Relaxed structures from a DFT study of these cases:
- an O vacancy with 2 N in place of 2 O beside it near the interface of amorphous Al2O3 on amorphous InGaZn4O7
- an O vacancy near the interface of amorphous Al2O3 on amorphous InGaZn4O7

They can include metastable forms and reference structures, such as a clean host or a free molecule. Learned potentials proposed many of the starting structures, and made any amorphous part.

A periodic cell (Al52Ga11In11N2O152Zn44, charge -2), relaxed in HSE06:
272
Lattice="11 0 0 0 11 0 0 0 25.5228" pbc="T T T"
Zn 3.598 4.412 0.036
Zn 0.575 1.335 0.19
O 5.548 3.901 0.158
O 8.579 7.753 0.151
Al 10.71 4.588 0.32
Zn 5.096 8.62 0.337
Zn 2.237 6.996 0.366
Zn 10.528 7.907 0.434
Ga 6.669 0.49 0.493
O 7.033 9.725 0.546
In 7.582 5.809 0.65
O 3.214 8.85 0.749
Zn 8.627 2.275 1.433
O 2.993 5.622 1.409
O 5.995 7.191 1.393
O 3.973 1.849 1.661
O 10.434 1.53 1.808
O 7.77 3.959 2.045
O 6.881 1.334 2.102
O 10.875 4.473 2.097
O 0.863 7.598 2.082
In 7.735 8.435 2.084
In 5.721 3.175 2.268
Zn 4.461 6.508 2.382
O 8.609 6.556 2.51
Zn 1.36 5.698 2.564
Zn 2.367 8.913 2.597
Zn 10.735 10.866 2.807
O 9.516 9.341 2.913
O 1.677 10.696 2.872
Ga 3.038 0.952 3.004
Zn 0.307 2.778 3.134
O 4.824 4.838 3.294
Zn 10.47 7.681 3.537
In 8.9 4.814 3.637
O 3.763 7.899 3.602
O 6.916 9.552 3.603
O 2.158 2.439 3.739
O 4.364 0.013 3.827
Zn 6.271 0.626 3.862
O 5.614 2.521 4.331
O 1.931 5.455 4.435
Zn 5.281 8.871 4.46
O 10.15 3.344 4.649
Ga 8.589 9.977 4.559
In 3.361 3.839 4.657
O 10.211 0.129 4.762
Zn 5.704 5.645 4.84
O 9.963 6.243 4.949
O 0.852 8.341 4.868
Zn 2.556 7.325 5.062
O 7.551 5.02 5.278
O 7.633 0.371 5.366
Zn 0.827 10.237 5.396
O 6.23 7.319 5.568
Zn 4.173 0.379 5.722
In 0.337 4.781 5.705
O 8.86 8.537 5.668
Zn 9.349 1.52 5.939
Ga 8.001 6.835 5.915
O 4.618 4.554 6.072
O 2.33 0.151 6.203
In 6.394 3.142 6.211
O 5.065 9.702 6.183
O 1.753 3.517 6.586
In 10.622 7.832 6.599
O 3.172 7.753 6.826
Zn 6.572 10.782 6.931
O 5.283 1.405 6.976
Zn 1.47 1.611 7.027
O 8.125 2.402 7.185
Zn 5.267 8.135 7.314
O 0.454 6.084 7.393
O 0.575 9.469 7.383
Zn 2.652 9.548 7.497
O 10.631 1.457 7.558
O 8.67 6.903 7.697
Zn 4.643 5.067 7.978
O 6.22 4.017 8.178
Zn 2.261 6.727 8.165
O 6.682 9.543 8.418
Ga 1.919 3.789 8.475
Zn 4.212 1.151 8.587
Zn 9.666 2.827 8.602
O 5.529 6.71 8.583
Zn 10.912 10.814 8.605
O 2.489 2.054 8.802
Zn 6.983 2.419 8.914
O 3.012 5.116 8.897
Zn 7.241 5.584 8.906
O 3.774 10.257 8.927
Zn 10.173 5.673 8.98
In 8.251 8.452 9.203
O 0.34 3.949 9.386
O 8.726 4.427 9.392
O 2.128 7.778 9.717
O 9.386 10.126 9.651
O 5.66 1.347 9.908
Zn 5.601 10.098 10.084
O 8.541 2.035 10.171
O 10.315 7.17 10.193
O 1.046 10.931 10.176
O 7.446 7.022 10.438
Zn 5.42 7.038 10.517
In 2.747 9.518 10.676
Ga 8.444 0.33 10.812
In 2.053 1.641 10.897
Ga 0.971 7.223 11.005
O 4.649 8.687 11.225
O 3.607 3.101 11.298
Ga 8.403 3.684 11.257
Zn 10.677 9.921 11.321
O 7.11 10.25 11.309
Ga 5.333 2.405 11.401
O 6.566 3.815 11.369
Zn 0.375 4.374 11.372
O 3.23 0.185 11.8
O 9.602 5.022 11.831
Zn 8.86 6.942 11.784
O 1.097 8.778 11.98
O 0.657 2.613 12.094
Zn 3.442 4.826 12.134
O 1.579 5.795 12.066
O 9.661 0.346 12.185
O 4.989 6.001 12.183
O 9.346 8.652 12.628
O 5.4 1.462 12.987
Zn 7.695 9.61 13.046
Ga 10.164 1.871 13.058
O 8.632 2.87 13.081
Zn 6.388 4.95 13.103
Zn 4.734 7.778 13.055
Al 3.938 0.478 13.343
O 7.996 6.225 13.678
Zn 10.98 8.684 13.665
Zn 9.722 5.366 13.797
O 2.941 7.577 13.861
Zn 1.579 2.817 14.11
O 2.792 4.548 14.069
Al 1.911 6.131 14.06
O 6.315 8.36 14.104
O 3.079 1.638 14.255
Zn 4.754 2.743 14.34
O 0.199 6.847 14.296
O 4.193 10.007 14.35
O 0.138 1.385 14.461
O 10.874 4.084 14.481
O 7.252 10.586 14.667
Ga 7.596 3.349 14.753
O 1.236 9.732 14.768
Al 2.823 8.965 14.921
Al 7.535 7.355 14.983
Al 5.765 9.829 15.259
Al 0.406 0.1 15.545
O 8.053 1.869 15.85
O 8.955 7.902 15.921
Al 8.164 0.178 15.992
Al 3.149 4.445 16.045
O 4.338 5.846 15.972
O 1.83 6.011 15.967
O 9.784 10.472 15.99
N 4.77 3.365 16.112
Al 0.268 6.825 16.089
O 1.687 3.31 16.244
Al 0.023 4.014 16.193
Al 5.869 4.924 16.241
O 6.702 6.528 16.254
O 5.395 0.252 16.573
N 7.627 4.223 16.588
O 3.138 8.465 16.57
O 6.193 8.939 16.728
O 10.279 5.583 16.778
O 1.057 0.575 17.026
Al 9.739 9.023 16.98
Al 4.987 1.886 17.139
O 0.362 8.302 17.069
O 10.111 3.017 17.252
Al 3.488 6.543 17.381
Al 1.754 2.048 17.485
Al 8.168 2.656 17.481
Al 8.659 5.407 17.515
O 7.778 10.891 17.738
Al 6.424 7.509 17.796
Al 1.943 8.733 17.833
O 3.132 4.792 17.903
O 3.405 1.591 17.967
Al 6.089 10.267 17.969
O 6.341 2.416 18.254
O 5.026 6.601 18.444
O 7.788 6.583 18.552
O 2.418 7.254 18.616
O 9.565 9.446 18.701
O 1.233 2.948 18.93
O 2.266 10.08 18.876
O 8.97 1.863 18.965
Al 10.331 3.093 19.065
O 9.16 4.532 19.098
O 6.057 8.852 19.12
Al 8.967 0.126 19.194
O 5.136 0.162 19.335
Al 3.377 0.397 19.259
Al 2.579 4.205 19.435
Al 5.816 3.125 19.746
O 4.015 3.148 20.108
O 6.483 4.73 20.081
O 1.191 5.299 20.057
Al 8.208 5.634 20.122
Al 5.219 5.962 20.071
Al 10.067 8.519 20.081
O 0.787 8.43 20.196
O 10.744 0.249 20.303
Al 2.075 6.972 20.325
O 9.366 7.012 20.448
Al 1.242 10.168 20.45
O 3.606 5.607 20.638
Al 5.092 8.664 20.576
O 7.82 10.868 20.563
O 2.513 0.441 20.822
Al 6.154 0.364 20.844
O 10.603 3.035 20.912
O 3.365 8.346 20.98
O 5.944 2.081 21.171
O 5.886 7.173 21.2
Al 0.64 4.359 21.407
Al 10.791 1.444 21.66
O 9.556 9.195 21.654
O 5.351 10.012 21.658
Al 4.283 2.649 21.845
O 2.248 3.763 22.047
O 8.419 5.555 22.009
O 1.875 6.641 22.129
Al 9.059 7.299 22.173
Al 8.464 10.518 22.223
O 1.002 10.082 22.4
O 9.285 1.16 22.538
Al 3.321 5.344 22.5
Al 2.389 0.341 22.61
Al 3.019 8.072 22.739
O 3.998 1.173 22.799
O 4.75 4.094 22.818
O 1.102 1.642 22.927
O 10.834 4.801 22.944
O 6.89 0.327 23.005
O 7.671 7.931 23.002
Al 6.011 7.22 23.074
O 4.247 6.829 23.168
Al 8.996 4.592 23.323
O 10.471 7.488 23.253
O 7.59 3.39 23.392
Al 10.652 9.303 23.368
Al 5.112 10.573 23.375
O 3.314 9.841 23.472
Al 7.935 1.672 23.551
Al 0.857 6.359 23.639
Al 1.673 3.282 23.767
O 9.005 9.953 23.889
Al 6.074 4.223 23.995
O 2.305 5.104 24.077
O 5.792 8.867 24.071
O 6.571 5.881 24.201
O 1.966 7.873 24.198
Al 7.734 8.892 24.535
O 3.045 2.763 24.759
Al 2.143 9.574 24.971
O 5.078 0.407 25.071
O 0.422 3.167 25.093
O 9.104 4.748 25.102
O 0.324 9.524 25.084
O 8.033 1.483 25.271
O 2.196 0.339 25.393
O 0.364 6.156 25.402
Al 3.647 1.354 25.519

A periodic cell (Al52Ga11In11N2O152Zn44, charge -1, net moment 1 μB), relaxed in HSE06:
272
Lattice="11 0 0 0 11 0 0 0 25.5228" pbc="T T T"
Al 3.63 1.347 0.014
Zn 3.59 4.393 0.042
Zn 0.558 1.329 0.191
O 5.533 3.879 0.16
O 8.572 7.764 0.157
Al 10.7 4.586 0.323
Zn 2.243 6.978 0.343
Zn 5.091 8.631 0.349
Zn 10.525 7.908 0.42
Ga 6.654 0.497 0.487
O 7.016 9.73 0.548
In 7.584 5.824 0.649
O 3.203 8.84 0.746
Zn 8.613 2.289 1.42
O 2.99 5.617 1.408
O 6 7.2 1.404
O 3.956 1.856 1.673
O 10.421 1.54 1.813
O 7.756 3.978 2.036
O 6.873 1.348 2.092
O 10.864 4.478 2.1
O 0.853 7.602 2.067
In 7.73 8.45 2.092
In 5.708 3.183 2.269
Zn 4.457 6.512 2.374
Zn 1.353 5.704 2.549
O 8.633 6.576 2.521
Zn 2.351 8.911 2.586
Zn 10.71 10.881 2.804
O 9.508 9.349 2.933
Ga 3.028 0.955 3.015
O 1.661 10.689 2.95
Zn 0.301 2.788 3.137
O 4.815 4.848 3.3
Zn 10.454 7.674 3.504
In 8.883 4.817 3.631
O 3.763 7.908 3.591
O 6.924 9.569 3.619
O 2.15 2.446 3.749
O 4.375 0.013 3.809
Zn 6.286 0.637 3.848
O 5.605 2.523 4.334
O 1.907 5.47 4.429
Zn 5.264 8.907 4.437
Ga 8.599 9.988 4.582
O 10.142 3.37 4.651
In 3.351 3.858 4.655
O 10.22 0.144 4.77
Zn 5.698 5.671 4.836
O 0.852 8.35 4.833
O 9.908 6.283 4.981
Zn 2.555 7.328 5.041
O 7.535 5.006 5.276
Zn 0.893 10.268 5.296
O 7.641 0.4 5.366
O 6.261 7.338 5.55
Zn 4.2 0.437 5.692
In 0.316 4.811 5.7
O 8.85 8.589 5.756
Zn 9.352 1.537 5.936
Ga 8.032 6.835 5.905
O 4.612 4.575 6.071
O 2.353 0.197 6.168
In 6.401 3.178 6.2
O 5.041 9.724 6.174
O 1.737 3.542 6.574
In 10.658 7.886 6.567
O 3.174 7.764 6.803
Zn 6.566 10.8 6.905
O 5.3 1.436 6.97
Zn 1.462 1.631 6.998
O 8.135 2.433 7.194
Zn 5.262 8.131 7.258
O 0.445 6.123 7.384
O 0.634 9.494 7.365
Zn 2.705 9.589 7.436
O 10.632 1.484 7.556
O 8.636 6.868 7.717
Zn 4.636 5.083 7.976
O 6.216 4.036 8.194
Zn 2.261 6.757 8.151
Ga 1.916 3.811 8.449
O 6.661 9.592 8.407
Zn 4.218 1.189 8.562
Zn 9.665 2.848 8.604
O 5.519 6.742 8.559
Zn 10.922 10.826 8.557
O 2.495 2.083 8.788
Zn 7 2.422 8.885
O 3 5.139 8.889
Zn 7.24 5.601 8.886
Zn 10.151 5.696 8.939
O 3.776 10.298 8.913
In 8.205 8.469 9.134
O 0.335 3.96 9.368
O 8.719 4.436 9.431
O 9.39 10.115 9.617
O 2.181 7.769 9.736
O 5.676 1.373 9.891
Zn 5.6 10.144 10.069
O 1.048 10.965 10.145
O 8.55 2.044 10.21
O 10.353 7.153 10.199
O 7.432 7.05 10.418
Zn 5.375 7.109 10.465
In 2.747 9.552 10.637
Ga 8.447 0.316 10.79
In 2.071 1.663 10.872
Ga 1.01 7.217 11.004
O 4.649 8.754 11.235
Zn 10.697 9.907 11.224
O 3.625 3.099 11.308
Ga 8.408 3.685 11.276
Zn 0.384 4.373 11.318
O 7.116 10.249 11.302
Ga 5.347 2.409 11.39
O 6.586 3.818 11.475
Zn 8.9 6.976 11.677
O 3.2 0.196 11.815
O 9.612 5.013 11.845
O 1.093 8.796 11.953
O 0.7 2.642 12.13
O 1.555 5.782 12.077
O 4.916 6.08 12.109
O 9.687 0.298 12.154
Zn 3.444 4.816 12.16
O 9.301 8.607 12.667
O 5.472 1.393 12.927
Ga 10.221 1.809 12.992
Zn 6.344 5.093 13.015
Zn 4.705 7.829 13.046
Zn 7.677 9.619 13.047
O 8.682 2.825 13.17
Al 4.007 0.416 13.318
Zn 10.981 8.759 13.614
Zn 9.775 5.519 13.708
O 7.916 6.114 13.739
O 2.908 7.532 13.897
O 2.735 4.525 14.048
Al 1.859 6.108 14.044
O 6.348 8.344 14.129
Zn 1.73 2.653 14.16
O 0.141 6.876 14.195
O 3.257 1.563 14.325
Zn 4.976 2.654 14.301
O 4.223 9.925 14.326
O 0.193 1.374 14.429
O 7.232 10.636 14.676
O 10.376 4.075 14.809
O 1.25 9.734 14.765
Al 2.82 8.934 14.937
Ga 8.647 3.37 15.039
Al 7.555 7.322 14.998
Al 5.786 9.799 15.274
Al 0.402 0.089 15.558
O 1.479 5.816 15.888
O 9.094 7.816 15.873
O 9.775 10.394 15.928
Al 8.191 0.141 16.004
O 8.394 1.817 15.999
N 4.872 3.331 16.041
Al 3.248 4.349 16.003
O 4.316 5.814 15.982
Al 10.986 6.921 16.004
O 1.819 3.259 16.122
Al 5.939 4.88 16.142
Al 0.327 4.338 16.311
O 6.734 6.49 16.287
O 5.35 0.205 16.574
N 7.711 4.142 16.58
O 3.144 8.387 16.569
O 6.332 8.933 16.735
O 10.223 5.684 16.939
O 0.375 8.32 17.039
Al 9.759 9.016 16.993
O 0.96 0.573 17.065
Al 4.85 1.837 17.1
O 10.729 3.11 17.39
Al 1.485 2.145 17.512
Al 3.549 6.481 17.458
Al 7.908 2.522 17.577
Al 8.645 5.364 17.596
Al 6.431 7.495 17.834
Al 1.945 8.681 17.834
O 7.741 10.973 17.756
O 3.286 1.611 17.895
O 3.101 4.745 17.877
Al 6.071 10.271 17.984
O 6.23 2.399 18.258
O 5.046 6.564 18.474
O 7.759 6.551 18.596
O 2.424 7.206 18.621
O 9.504 9.434 18.687
O 2.249 10.055 18.847
O 9.018 1.901 18.861
Al 10.377 3.128 19.118
O 9.126 4.488 19.136
O 5.997 8.849 19.11
Al 8.993 0.156 19.206
Al 3.297 0.441 19.204
O 1.355 2.858 19.167
O 5.078 0.181 19.314
Al 2.596 4.167 19.465
Al 5.777 3.114 19.785
O 4.016 3.132 20.123
O 6.475 4.703 20.103
O 1.177 5.281 20.058
Al 5.221 5.944 20.114
Al 10.029 8.499 20.069
Al 8.2 5.605 20.169
O 0.754 8.418 20.156
O 10.695 0.251 20.271
Al 2.04 6.95 20.328
Al 1.215 10.155 20.415
O 9.356 6.986 20.458
O 7.796 10.909 20.539
O 3.598 5.582 20.641
Al 5.047 8.657 20.582
O 2.473 0.425 20.795
Al 6.11 0.359 20.824
O 10.549 3.033 20.957
O 3.329 8.33 20.979
O 5.934 2.068 21.19
O 5.87 7.178 21.21
Al 0.648 4.329 21.413
O 9.507 9.188 21.628
O 5.329 10.007 21.65
Al 10.779 1.425 21.668
Al 4.253 2.645 21.868
O 8.401 5.549 22.032
O 2.256 3.745 22.063
O 1.858 6.626 22.13
Al 9.04 7.299 22.181
Al 8.43 10.515 22.21
O 0.956 10.087 22.361
O 9.265 1.144 22.529
Al 3.311 5.335 22.516
Al 2.367 0.326 22.579
Al 2.994 8.064 22.74
O 3.975 1.153 22.784
O 4.745 4.091 22.825
O 1.089 1.629 22.93
O 10.835 4.795 22.946
O 6.872 0.312 23.01
O 7.652 7.922 23.015
Al 5.99 7.221 23.093
O 4.227 6.827 23.168
O 10.458 7.493 23.245
Al 8.999 4.572 23.328
O 7.584 3.383 23.395
Al 10.633 9.307 23.363
Al 5.09 10.573 23.373
Al 7.919 1.662 23.546
O 3.277 9.841 23.464
Al 0.836 6.352 23.636
Al 1.662 3.273 23.778
O 8.988 9.948 23.875
Al 6.07 4.216 24.005
O 2.296 5.099 24.087
O 5.767 8.869 24.072
O 6.544 5.881 24.22
O 1.943 7.872 24.195
Al 7.72 8.898 24.537
O 3.035 2.746 24.756
Al 2.128 9.573 24.977
O 5.059 0.406 25.071
O 0.409 3.161 25.097
O 9.095 4.745 25.104
O 0.309 9.534 25.071
O 8.028 1.476 25.266
O 2.183 0.327 25.447
O 0.351 6.153 25.399
